Relaxed point defects in La2WO6 (Pmn21)

Each is one defect in a periodic cell, named by the atoms that it adds and removes. Nearby atoms may have rearranged, and its site needn't be the most stable one. Unless it was free, the lattice is the bulk crystal's, which may come from another functional.

Zr in place of one La atom (La23O72W12Zr, charge +2, atomic moments summing to 0.8 μB), relaxed in r2SCAN:
108
Lattice="0 8.8902 -5.5289 0 8.8902 5.5289 16.5782 0 0" pbc="T T T"
O 8.288 8.848 -5.315
Zr 0.004 9.453 -5.099
O 1.489 7.989 -4.882
O 15.098 7.981 -4.872
O 3.888 7.161 -4.24
O 12.692 7.162 -4.243
O 6.887 7.002 -4.146
O 9.695 7.007 -4.146
O 4.223 10.16 -4.097
O 12.357 10.161 -4.099
O 1.279 10.857 -3.957
O 15.302 10.853 -3.961
La 16.575 6.317 -3.356
O 0.005 8.921 -2.854
W 5.495 11.316 -2.861
W 11.083 11.317 -2.861
La 8.289 8.559 -2.778
La 2.723 8.934 -2.832
La 13.857 8.936 -2.833
La 5.286 5.86 -2.619
La 11.293 5.861 -2.622
W 0 11.149 -2.504
O 16.574 12.892 -2.294
O 16.575 3.936 -2.233
O 6.43 3.725 -1.975
O 10.15 3.726 -1.976
O 6.437 12.618 -1.958
O 10.142 12.62 -1.961
O 6.68 10.021 -1.867
O 9.898 10.021 -1.868
O 1.544 6.99 -1.479
O 15.038 6.991 -1.482
O 4.242 10.702 -1.535
O 12.337 10.703 -1.537
O 6.962 7.004 -1.283
O 9.617 7.006 -1.284
O 4.027 7.641 -1.309
O 12.553 7.642 -1.312
O 1.352 10.639 -1.293
O 15.224 10.634 -1.296
O 3.725 5.088 -0.873
O 12.864 5.086 -0.885
O 3.818 13.975 -0.736
O 12.767 13.976 -0.746
La 8.29 2.607 -0.489
La 8.289 11.469 -0.493
La 0 8.733 -0.372
W 2.785 6.498 -0.088
W 13.794 6.498 -0.093
W 2.779 15.391 -0.14
W 13.801 15.393 -0.142
La 5.635 8.842 -0.005
La 10.943 8.842 -0.008
La 5.666 17.751 0.009
La 10.914 17.75 0.01
W 8.29 6.694 0.079
W 8.29 15.587 0.073
La 2.998 3.03 0.17
La 13.582 3.031 0.172
O 8.293 4.925 0.196
O 8.288 8.84 0.159
La 3.01 11.904 0.227
La 13.569 11.905 0.226
O 8.294 13.817 0.16
O 1.813 5.177 0.774
O 14.763 5.178 0.774
O 1.781 14.166 0.835
O 14.793 14.163 0.835
O 1.569 7.765 0.98
O 15.003 7.766 0.975
O 6.628 2.077 1.222
O 9.952 2.075 1.222
O 3.998 7.063 1.237
O 12.578 7.058 1.23
O 6.63 10.914 1.227
O 9.945 10.908 1.23
O 6.898 7.023 1.393
O 9.683 7.025 1.391
O 4.207 10.123 1.458
O 12.369 10.122 1.455
O 1.368 10.887 1.776
O 15.207 10.887 1.777
O 4.46 3.831 1.948
O 12.115 3.832 1.942
O 4.465 12.697 1.941
O 12.104 12.699 1.931
La 0.001 6.222 2.278
La 8.294 8.595 2.717
W 5.496 11.29 2.671
W 11.083 11.29 2.671
O 0.002 8.836 2.846
La 2.661 8.916 2.835
La 13.919 8.915 2.829
La 5.316 5.86 2.945
La 11.263 5.86 2.943
W 0 11.083 2.997
O 6.691 10.031 3.684
O 9.89 10.032 3.69
O 1.723 6.72 3.882
O 14.865 6.729 3.886
O 4.243 10.699 4
O 12.338 10.704 3.997
O 6.978 7.041 4.241
O 9.604 7.042 4.241
O 4.085 7.641 4.249
O 12.498 7.642 4.249
O 1.262 10.411 4.427
O 15.318 10.393 4.421

Zr in place of one La atom (La23O72W12Zr, charge +2, atomic moments summing to 0.8 μB), loosely relaxed in HSE06:
108
Lattice="0 8.8902 -5.5289 0 8.8902 5.5289 16.5782 0 0" pbc="T T T"
O 8.281 8.843 -5.304
Zr 0.009 9.455 -5.102
O 1.481 7.985 -4.867
O 15.115 7.981 -4.86
O 3.874 7.154 -4.243
O 12.709 7.157 -4.247
O 6.883 7.003 -4.142
O 9.686 7.006 -4.142
O 4.223 10.163 -4.099
O 12.354 10.161 -4.1
O 1.281 10.836 -3.967
O 15.313 10.834 -3.971
La 0.006 6.334 -3.37
O 0.011 8.92 -2.857
W 5.491 11.315 -2.86
W 11.082 11.314 -2.861
La 8.283 8.542 -2.76
La 2.729 8.933 -2.841
La 13.858 8.936 -2.843
La 5.274 5.857 -2.607
La 11.299 5.859 -2.607
W 0.006 11.127 -2.511
O 0.005 12.87 -2.339
O 0.005 3.937 -2.241
O 6.413 3.722 -1.977
O 10.159 3.72 -1.978
O 6.422 12.616 -1.962
O 10.15 12.614 -1.963
O 6.675 10.023 -1.863
O 9.893 10.024 -1.863
O 1.55 7 -1.477
O 15.039 7 -1.48
O 4.239 10.709 -1.54
O 12.336 10.709 -1.543
O 6.956 7.009 -1.272
O 9.611 7.011 -1.273
O 4.023 7.641 -1.307
O 12.559 7.642 -1.309
O 1.356 10.628 -1.303
O 15.234 10.625 -1.307
O 3.71 5.095 -0.879
O 12.878 5.094 -0.886
O 12.799 13.983 -0.75
O 3.791 13.98 -0.744
La 8.284 2.601 -0.481
La 8.283 11.462 -0.487
La 0.007 8.704 -0.397
W 2.782 6.503 -0.088
W 13.803 6.503 -0.092
W 2.767 15.395 -0.142
W 13.819 15.399 -0.144
La 5.632 8.844 -0.01
La 10.941 8.841 -0.011
La 10.909 17.749 0.004
La 5.663 17.753 0.006
W 8.284 6.698 0.09
O 8.285 13.829 0.143
W 8.284 15.592 0.083
La 3.001 3.035 0.18
La 13.582 3.033 0.181
O 8.284 4.935 0.18
O 8.282 8.836 0.17
La 3.012 11.904 0.238
La 13.573 11.904 0.238
O 1.822 5.182 0.77
O 14.763 5.183 0.77
O 1.774 14.177 0.83
O 14.811 14.178 0.83
O 1.569 7.762 0.98
O 15.017 7.761 0.974
O 6.617 2.072 1.227
O 9.953 2.068 1.227
O 3.991 7.058 1.231
O 12.588 7.054 1.226
O 6.617 10.911 1.23
O 9.95 10.905 1.231
O 6.895 7.022 1.396
O 9.673 7.023 1.396
O 4.207 10.126 1.459
O 12.37 10.126 1.458
O 1.376 10.886 1.793
O 15.215 10.887 1.793
O 4.469 3.826 1.942
O 12.104 3.825 1.938
O 4.475 12.696 1.934
O 12.094 12.695 1.926
La 0.006 6.221 2.271
La 8.284 8.58 2.735
W 5.492 11.291 2.671
W 11.08 11.289 2.669
O 0.008 8.835 2.837
La 2.661 8.92 2.827
La 13.926 8.923 2.822
La 5.301 5.856 2.953
La 11.273 5.858 2.953
W 0.007 11.09 3.006
O 6.684 10.035 3.688
O 9.885 10.036 3.689
O 1.709 6.742 3.891
O 14.884 6.75 3.892
O 4.24 10.708 3.994
O 12.337 10.71 3.99
O 9.599 7.045 4.25
O 4.074 7.642 4.249
O 12.511 7.644 4.248
O 6.968 7.043 4.251
O 1.26 10.41 4.423
O 15.335 10.398 4.421

Zr in place of one La atom (La23O72W12Zr, charge +1), relaxed in HSE06:
108
Lattice="0 8.8902 -5.5289 0 8.8902 5.5289 16.5782 0 0" pbc="T T T"
O 8.287 8.833 -5.303
Zr 0.004 9.435 -5.109
O 1.486 7.986 -4.902
O 15.099 7.986 -4.902
O 3.867 7.145 -4.265
O 12.714 7.146 -4.265
O 6.885 7.002 -4.14
O 9.689 7.003 -4.139
O 4.212 10.137 -4.059
O 12.366 10.136 -4.059
O 1.287 10.824 -3.991
O 15.299 10.823 -3.992
La 0.004 6.318 -3.277
O 0.003 8.942 -2.881
La 8.286 8.544 -2.766
La 2.657 8.906 -2.802
La 13.926 8.906 -2.802
W 5.485 11.29 -2.841
W 11.091 11.289 -2.841
La 5.275 5.86 -2.604
La 11.303 5.86 -2.604
W 0.003 11.134 -2.552
O 0.003 12.882 -2.477
O 0.004 3.875 -2.273
O 6.428 3.706 -1.972
O 10.148 3.706 -1.972
O 6.419 12.602 -1.961
O 10.156 12.602 -1.961
O 6.686 10.016 -1.842
O 9.888 10.016 -1.842
O 1.681 6.812 -1.635
O 14.903 6.813 -1.635
O 4.248 10.695 -1.508
O 12.329 10.694 -1.508
O 6.963 7.009 -1.27
O 9.61 7.01 -1.27
O 4.06 7.645 -1.331
O 12.521 7.645 -1.331
O 1.355 10.707 -1.31
O 15.229 10.706 -1.31
O 3.808 5.067 -0.831
O 12.774 5.067 -0.831
O 3.805 13.991 -0.752
O 12.777 13.992 -0.752
La 8.287 2.574 -0.467
La 8.287 11.453 -0.477
W 2.749 15.395 -0.156
W 13.833 15.396 -0.156
W 2.791 6.484 -0.145
W 13.791 6.484 -0.146
La 5.62 8.827 0.008
La 10.956 8.826 0.008
La 5.634 17.736 0.013
La 10.943 17.735 0.013
W 8.287 6.688 0.09
W 8.287 15.592 0.081
La 3.014 3.036 0.196
La 13.567 3.035 0.197
O 8.287 4.924 0.174
O 8.287 8.822 0.199
La 0.004 9.34 0.243
La 3.048 11.934 0.242
La 13.533 11.933 0.243
O 8.287 13.826 0.152
O 1.817 5.193 0.739
O 14.766 5.194 0.738
O 1.628 7.805 0.802
O 14.956 7.805 0.801
O 1.765 14.166 0.792
O 14.818 14.167 0.791
O 6.612 2.043 1.24
O 9.964 2.042 1.24
O 4.005 7.053 1.214
O 12.576 7.053 1.213
O 6.621 10.903 1.242
O 9.953 10.902 1.243
O 6.9 7.002 1.401
O 9.674 7.002 1.401
O 4.209 10.125 1.478
O 12.369 10.125 1.479
O 1.363 10.888 1.725
O 15.222 10.888 1.724
O 4.458 3.804 1.968
O 12.119 3.803 1.968
O 4.484 12.694 1.952
O 12.093 12.693 1.952
La 0.003 6.315 2.185
La 8.287 8.565 2.74
O 0.003 8.895 2.686
W 5.496 11.277 2.687
W 11.081 11.276 2.687
La 2.633 8.898 2.812
La 13.95 8.899 2.811
La 5.281 5.859 2.93
La 11.296 5.86 2.931
W 0.003 11.013 3.058
O 6.687 10.019 3.699
O 9.887 10.019 3.699
O 1.715 6.725 3.847
O 14.868 6.726 3.846
O 4.247 10.7 4.013
O 12.331 10.7 4.013
O 4.063 7.65 4.23
O 12.517 7.65 4.229
O 6.968 7.034 4.253
O 9.606 7.034 4.253
O 1.282 10.45 4.427
O 15.303 10.45 4.427

Zr in place of one La atom (La23O72W12Zr, atomic moments summing to 1 μB), relaxed in HSE06:
108
Lattice="0 8.8902 -5.5289 0 8.8902 5.5289 16.5782 0 0" pbc="T T T"
O 8.286 8.831 -5.293
Zr 0.005 9.457 -5.124
O 1.487 7.967 -4.882
O 15.099 7.968 -4.883
O 3.878 7.145 -4.263
O 12.703 7.147 -4.264
O 6.886 6.998 -4.138
O 9.685 6.998 -4.138
O 4.209 10.133 -4.057
O 12.368 10.132 -4.056
O 1.288 10.832 -3.986
O 15.299 10.832 -3.986
La 0.003 6.302 -3.288
O 0.004 8.955 -2.867
La 8.286 8.534 -2.757
La 2.641 8.901 -2.801
La 13.943 8.903 -2.801
W 5.473 11.291 -2.841
W 11.103 11.29 -2.841
La 5.267 5.858 -2.598
La 11.311 5.859 -2.598
W 0.004 11.148 -2.552
O 0.004 12.898 -2.488
O 0.005 3.891 -2.318
O 6.449 3.709 -1.974
O 10.126 3.708 -1.974
O 6.416 12.603 -1.963
O 10.159 12.601 -1.963
O 6.692 10.015 -1.846
O 9.881 10.014 -1.847
O 1.692 6.803 -1.646
O 14.893 6.803 -1.646
O 4.258 10.687 -1.503
O 12.32 10.686 -1.504
O 6.963 6.997 -1.268
O 9.608 6.997 -1.268
O 4.066 7.647 -1.334
O 12.515 7.648 -1.334
O 1.363 10.725 -1.325
O 15.223 10.725 -1.325
O 3.801 5.061 -0.839
O 12.781 5.062 -0.839
O 3.802 13.999 -0.756
O 12.78 14.001 -0.755
La 8.288 2.573 -0.46
La 8.287 11.455 -0.489
W 2.748 15.406 -0.155
W 13.835 15.407 -0.155
W 2.785 6.485 -0.142
W 13.797 6.486 -0.142
La 5.621 8.827 0.003
La 10.954 8.824 0.004
La 5.629 17.74 0.018
La 10.945 17.737 0.018
W 8.286 6.682 0.097
O 8.286 13.828 0.143
W 8.286 15.595 0.08
La 2.994 3.022 0.177
La 13.587 3.021 0.178
O 8.285 4.918 0.189
O 8.286 8.811 0.191
La 0.004 9.4 0.265
La 3.018 11.924 0.265
La 13.564 11.923 0.266
O 1.814 5.192 0.739
O 14.771 5.193 0.738
O 1.636 7.802 0.796
O 14.95 7.803 0.795
O 1.773 14.164 0.789
O 14.811 14.165 0.788
O 6.606 2.046 1.24
O 9.967 2.045 1.24
O 4.022 7.036 1.201
O 12.559 7.037 1.201
O 6.651 10.904 1.245
O 9.922 10.904 1.247
O 6.901 7 1.404
O 9.669 7 1.405
O 4.254 10.114 1.495
O 12.324 10.113 1.496
O 1.427 10.854 1.644
O 15.162 10.854 1.643
O 4.451 3.801 1.969
O 12.126 3.8 1.97
O 4.501 12.689 1.953
O 12.076 12.688 1.954
La 0.003 6.342 2.182
La 8.285 8.567 2.736
O 0.004 8.901 2.695
W 5.514 11.277 2.684
W 11.062 11.275 2.684
La 2.613 8.945 2.822
La 13.971 8.947 2.822
La 5.265 5.862 2.938
La 11.312 5.863 2.938
W 0.005 11.018 3.069
O 6.701 10.018 3.706
O 9.871 10.017 3.705
O 1.718 6.74 3.848
O 14.867 6.74 3.848
O 4.273 10.709 4.021
O 12.304 10.708 4.02
O 4.068 7.659 4.233
O 12.512 7.66 4.234
O 6.967 7.038 4.253
O 9.604 7.038 4.252
O 1.321 10.405 4.475
O 15.267 10.405 4.476

Hf in place of one La atom (HfLa23O72W12, charge +1), loosely relaxed in r2SCAN:
108
Lattice="0 8.8902 -5.5289 0 8.8902 5.5289 16.5782 0 0" pbc="T T T"
O 8.29 8.838 -5.311
Hf 0.001 9.45 -5.086
O 1.474 7.999 -4.923
O 15.106 8 -4.924
O 3.869 7.153 -4.26
O 12.712 7.154 -4.261
O 6.885 7.004 -4.142
O 9.695 7.007 -4.143
O 4.214 10.137 -4.057
O 12.366 10.138 -4.056
O 1.285 10.829 -3.993
O 15.294 10.83 -3.995
La 0.001 6.304 -3.282
O 0 8.94 -2.893
La 8.289 8.564 -2.783
La 2.653 8.908 -2.8
La 13.926 8.907 -2.799
W 5.489 11.293 -2.837
W 11.091 11.294 -2.836
La 5.282 5.861 -2.612
La 11.296 5.864 -2.619
W -0.001 11.149 -2.555
O -0.001 12.902 -2.46
O -0.001 3.877 -2.239
O 6.441 3.711 -1.967
O 10.138 3.713 -1.968
O 6.432 12.608 -1.951
O 10.148 12.609 -1.952
O 6.692 10.016 -1.841
O 9.888 10.017 -1.841
O 1.681 6.808 -1.641
O 14.899 6.807 -1.642
O 4.251 10.688 -1.501
O 12.329 10.691 -1.499
O 6.967 7.006 -1.279
O 9.614 7.007 -1.28
O 4.068 7.646 -1.335
O 12.512 7.646 -1.336
O 1.354 10.705 -1.312
O 15.222 10.706 -1.312
O 3.825 5.06 -0.83
O 12.753 5.061 -0.832
O 3.814 13.988 -0.748
O 12.766 13.988 -0.747
La 8.29 2.584 -0.473
La 8.289 11.465 -0.478
W 2.748 15.398 -0.156
W 13.832 15.398 -0.157
W 2.798 6.482 -0.147
W 13.781 6.481 -0.149
La 5.626 8.825 0.011
La 10.955 8.827 0.011
La 5.635 17.736 0.019
La 10.946 17.737 0.018
W 8.291 6.684 0.082
W 8.29 15.589 0.073
La 3.008 3.03 0.188
La 13.57 3.032 0.187
O 8.292 4.913 0.187
O 8.29 8.826 0.193
La 16.575 9.333 0.239
La 3.039 11.927 0.233
La 13.54 11.931 0.239
O 8.291 13.817 0.171
O 1.817 5.185 0.739
O 14.762 5.184 0.738
O 1.634 7.807 0.795
O 14.944 7.805 0.796
O 1.761 14.163 0.797
O 14.82 14.164 0.797
O 6.624 2.047 1.241
O 9.955 2.047 1.242
O 4.012 7.058 1.218
O 12.567 7.058 1.217
O 6.634 10.907 1.242
O 9.945 10.907 1.242
O 6.9 7.002 1.398
O 9.681 7.003 1.398
O 4.212 10.121 1.478
O 12.368 10.123 1.479
O 1.367 10.898 1.739
O 15.21 10.898 1.74
O 4.452 3.808 1.97
O 12.128 3.808 1.97
O 4.475 12.696 1.954
O 12.103 12.697 1.954
La 0.001 6.311 2.171
La 8.29 8.582 2.724
O 0 8.888 2.682
W 5.498 11.278 2.689
W 11.081 11.279 2.69
La 2.631 8.892 2.815
La 13.948 8.891 2.814
La 5.291 5.86 2.927
La 11.289 5.861 2.926
W 0 11.01 3.072
O 6.69 10.016 3.698
O 9.889 10.017 3.699
O 1.718 6.71 3.835
O 14.862 6.71 3.834
O 4.246 10.691 4.018
O 12.333 10.693 4.019
O 6.971 7.031 4.245
O 9.609 7.032 4.245
O 4.071 7.649 4.229
O 12.509 7.65 4.228
O 1.272 10.416 4.449
O 15.306 10.415 4.449

Hf in place of one La atom (HfLa23O72W12, atomic moments summing to 0.9 μB), loosely relaxed in r2SCAN:
108
Lattice="0 8.8902 -5.5289 0 8.8902 5.5289 16.5782 0 0" pbc="T T T"
O 8.289 8.829 -5.312
Hf 0.001 9.483 -5.09
O 1.473 7.994 -4.906
O 15.107 7.994 -4.906
O 3.875 7.155 -4.26
O 12.705 7.154 -4.26
O 6.883 6.999 -4.142
O 9.696 6.999 -4.142
O 4.216 10.134 -4.056
O 12.363 10.134 -4.056
O 1.29 10.827 -3.997
O 15.29 10.827 -3.998
La 0.002 6.304 -3.283
O 0 8.947 -2.865
La 8.289 8.552 -2.781
La 2.633 8.928 -2.787
La 13.947 8.929 -2.788
W 5.485 11.291 -2.84
W 11.094 11.292 -2.84
La 5.265 5.859 -2.617
La 11.312 5.857 -2.618
W 0 11.168 -2.537
O -0.001 12.924 -2.436
O -0.001 3.89 -2.255
O 6.449 3.712 -1.973
O 10.13 3.711 -1.973
O 6.433 12.609 -1.957
O 10.146 12.61 -1.958
O 6.704 10.015 -1.844
O 9.874 10.016 -1.844
O 1.693 6.797 -1.653
O 14.887 6.796 -1.654
O 4.272 10.681 -1.496
O 12.307 10.682 -1.497
O 6.966 6.995 -1.279
O 9.614 6.996 -1.279
O 4.07 7.648 -1.335
O 12.51 7.647 -1.336
O 1.398 10.714 -1.295
O 15.181 10.713 -1.295
O 3.824 5.056 -0.83
O 12.755 5.056 -0.831
O 3.803 13.996 -0.749
O 12.777 13.997 -0.749
La 8.288 2.578 -0.477
La 8.289 11.463 -0.482
W 13.842 15.412 -0.15
W 2.795 6.483 -0.146
W 13.786 6.483 -0.148
W 2.738 15.411 -0.15
La 5.621 8.824 0.011
La 10.959 8.825 0.009
La 5.625 17.736 0.018
La 10.953 17.736 0.02
W 8.29 6.677 0.085
W 8.289 15.587 0.072
La 2.977 3.018 0.182
La 13.603 3.018 0.181
O 8.291 4.905 0.192
O 8.29 8.814 0.189
La 0.002 9.384 0.238
La 3 11.92 0.23
La 13.58 11.92 0.229
O 8.291 13.814 0.171
O 1.812 5.188 0.74
O 14.768 5.188 0.739
O 1.64 7.809 0.781
O 14.94 7.808 0.781
O 1.757 14.168 0.797
O 14.823 14.169 0.797
O 6.627 2.042 1.238
O 9.951 2.043 1.237
O 4.02 7.05 1.216
O 12.56 7.05 1.215
O 6.649 10.904 1.241
O 9.929 10.903 1.242
O 6.902 6.996 1.401
O 9.679 6.997 1.401
O 4.233 10.113 1.483
O 12.346 10.113 1.483
O 1.405 10.893 1.711
O 15.174 10.893 1.711
O 4.482 12.691 1.948
O 12.098 12.69 1.948
O 4.447 3.803 1.968
O 12.132 3.804 1.968
La 0.002 6.324 2.174
La 8.288 8.581 2.726
O 0 8.891 2.67
W 5.499 11.278 2.683
W 11.079 11.277 2.683
La 2.615 8.918 2.815
La 13.965 8.918 2.814
La 5.268 5.858 2.934
La 11.313 5.859 2.932
W 0 11.019 3.07
O 6.695 10.012 3.699
O 9.883 10.012 3.7
O 1.716 6.725 3.835
O 14.864 6.725 3.835
O 4.258 10.697 4.022
O 12.321 10.697 4.022
O 6.97 7.025 4.244
O 9.61 7.025 4.244
O 4.069 7.658 4.23
O 12.51 7.658 4.231
O 1.289 10.384 4.464
O 15.29 10.383 4.464

Hf in place of one La atom (HfLa23O72W12, charge -1), loosely relaxed in r2SCAN:
108
Lattice="0 8.8902 -5.5289 0 8.8902 5.5289 16.5782 0 0" pbc="T T T"
O 8.29 8.819 -5.323
Hf 0.001 9.495 -5.091
O 1.466 7.999 -4.894
O 15.114 7.998 -4.894
O 3.873 7.157 -4.258
O 12.707 7.156 -4.258
O 6.865 7.004 -4.135
O 9.713 7.006 -4.134
O 4.216 10.133 -4.056
O 12.362 10.133 -4.055
O 1.286 10.837 -4.004
O 15.293 10.837 -4.005
La 0.001 6.314 -3.287
La 8.287 8.533 -2.776
La 2.635 8.936 -2.783
La 13.944 8.935 -2.783
O 0.001 8.966 -2.849
W 5.491 11.287 -2.842
W 11.088 11.287 -2.841
La 5.268 5.862 -2.622
La 11.311 5.862 -2.622
W 0.001 11.167 -2.533
O -0.001 12.924 -2.415
O -0.002 3.878 -2.258
O 6.449 3.709 -1.972
O 10.13 3.71 -1.973
O 6.433 12.608 -1.957
O 10.144 12.609 -1.958
O 6.708 10.011 -1.847
O 9.869 10.01 -1.847
O 1.684 6.81 -1.653
O 14.896 6.81 -1.653
O 4.275 10.68 -1.495
O 12.304 10.68 -1.494
O 6.958 6.989 -1.279
O 9.621 6.99 -1.28
O 4.065 7.652 -1.331
O 12.514 7.652 -1.331
O 1.413 10.72 -1.291
O 15.166 10.719 -1.291
O 3.815 5.057 -0.839
O 12.765 5.057 -0.839
O 3.788 13.998 -0.759
O 12.792 13.997 -0.759
La 8.291 2.569 -0.48
La 8.289 11.459 -0.482
W 2.79 6.487 -0.148
W 13.79 6.486 -0.148
W 2.73 15.419 -0.148
W 13.85 15.418 -0.148
La 5.63 8.819 0.012
La 10.948 8.818 0.012
La 5.633 17.729 0.02
La 10.947 17.729 0.019
W 8.29 6.671 0.087
W 8.29 15.58 0.079
La 2.986 3.021 0.181
La 13.593 3.02 0.182
O 8.291 4.898 0.202
O 8.289 8.804 0.188
La 0.001 9.39 0.228
La 3.007 11.925 0.222
La 13.572 11.926 0.221
O 8.291 13.806 0.197
O 1.81 5.186 0.739
O 14.771 5.186 0.739
O 1.632 7.81 0.785
O 14.948 7.81 0.785
O 1.752 14.17 0.803
O 14.829 14.17 0.803
O 6.631 2.036 1.23
O 9.948 2.034 1.23
O 4.012 7.052 1.219
O 12.568 7.052 1.219
O 6.647 10.906 1.23
O 9.932 10.906 1.231
O 6.888 6.995 1.406
O 9.691 6.995 1.406
O 4.234 10.108 1.484
O 12.345 10.107 1.483
O 1.405 10.901 1.709
O 15.173 10.9 1.708
O 4.482 12.691 1.945
O 12.097 12.691 1.945
O 4.453 3.804 1.961
O 12.126 3.804 1.961
La 0.001 6.324 2.177
La 8.29 8.546 2.738
O 0 8.903 2.664
W 5.502 11.274 2.681
W 11.077 11.275 2.68
La 2.618 8.918 2.812
La 13.961 8.917 2.812
La 5.272 5.858 2.934
La 11.308 5.858 2.935
W 0 11.006 3.063
O 6.697 10.004 3.691
O 9.882 10.004 3.691
O 1.705 6.742 3.833
O 14.877 6.743 3.833
O 4.255 10.695 4.024
O 12.324 10.696 4.023
O 6.959 7.015 4.245
O 9.621 7.015 4.245
O 4.064 7.662 4.231
O 12.517 7.662 4.232
O 1.291 10.382 4.461
O 15.288 10.38 4.461

Hf in place of one La atom (HfLa23O72W12, charge +2, atomic moments summing to 0.8 μB), loosely relaxed in r2SCAN:
108
Lattice="0 8.8902 -5.5289 0 8.8902 5.5289 16.5782 0 0" pbc="T T T"
La 5.657 8.851 -5.505
O 8.289 8.843 -5.323
Hf 0.001 9.417 -5.097
O 1.476 7.995 -4.902
O 15.106 7.994 -4.902
O 3.87 7.158 -4.239
O 12.711 7.157 -4.243
O 6.888 7.016 -4.133
O 9.693 7.019 -4.135
O 4.221 10.153 -4.074
O 12.358 10.15 -4.074
O 1.276 10.828 -4.021
O 15.304 10.828 -4.025
La 0.001 6.352 -3.289
O 0 8.948 -2.869
La 8.291 8.565 -2.76
La 2.691 8.919 -2.807
La 13.887 8.916 -2.81
W 5.498 11.306 -2.841
W 11.081 11.304 -2.843
La 5.294 5.872 -2.615
La 11.286 5.872 -2.619
W -0.001 11.151 -2.577
O 16.574 12.897 -2.43
O 16.574 3.893 -2.241
O 6.44 3.724 -1.959
O 10.141 3.725 -1.96
O 6.682 10.022 -1.855
O 9.895 10.022 -1.854
O 6.436 12.616 -1.948
O 10.144 12.615 -1.948
O 1.634 6.88 -1.569
O 14.943 6.873 -1.574
O 4.245 10.701 -1.514
O 12.334 10.698 -1.514
O 6.967 7.001 -1.274
O 9.614 7.001 -1.276
O 4.055 7.656 -1.307
O 12.524 7.654 -1.309
O 1.359 10.715 -1.335
O 15.216 10.712 -1.337
O 3.805 5.092 -0.824
O 12.771 5.088 -0.825
O 3.832 13.982 -0.729
O 12.751 13.981 -0.733
La 8.292 2.603 -0.471
La 8.29 11.465 -0.487
W 2.796 6.497 -0.123
W 13.783 6.493 -0.126
W 2.761 15.385 -0.142
W 13.822 15.384 -0.143
La 5.655 8.84 0.004
La 10.924 8.838 0.002
La 10.923 17.74 0.023
W 8.29 6.697 0.087
La -0.001 9.241 0.058
W 8.29 15.587 0.078
La 3.037 3.036 0.187
La 13.538 3.033 0.186
O 8.292 4.926 0.207
O 8.289 8.842 0.178
La 3.054 11.931 0.234
La 13.526 11.93 0.23
O 8.292 13.817 0.186
O 1.822 5.186 0.755
O 14.757 5.182 0.752
O 1.773 14.158 0.821
O 14.811 14.158 0.818
O 1.563 7.804 0.886
O 15.015 7.799 0.88
O 6.625 2.068 1.232
O 9.953 2.066 1.233
O 3.98 7.094 1.248
O 12.6 7.091 1.246
O 6.632 10.935 1.239
O 9.947 10.934 1.239
O 6.896 7.016 1.403
O 9.685 7.017 1.403
O 4.22 10.133 1.463
O 12.359 10.132 1.458
O 1.327 10.801 1.713
O 15.25 10.8 1.711
O 4.462 3.822 1.96
O 12.117 3.82 1.96
O 4.469 12.707 1.967
O 12.111 12.706 1.963
La 0.002 6.225 2.19
La 8.291 8.575 2.728
W 5.508 11.295 2.688
W 11.073 11.295 2.687
O 0.002 8.755 2.823
La 2.703 8.879 2.816
La 13.875 8.873 2.808
La 5.311 5.858 2.934
La 11.268 5.856 2.932
W -0.001 11.044 3.029
O 6.686 10.024 3.692
O 9.895 10.025 3.691
O 1.735 6.702 3.858
O 14.848 6.703 3.856
O 4.238 10.695 4.008
O 12.343 10.693 4.003
O 4.094 7.638 4.248
O 12.486 7.636 4.245
O 6.975 7.027 4.25
O 9.606 7.027 4.25
O 1.252 10.373 4.389
O 15.327 10.364 4.386
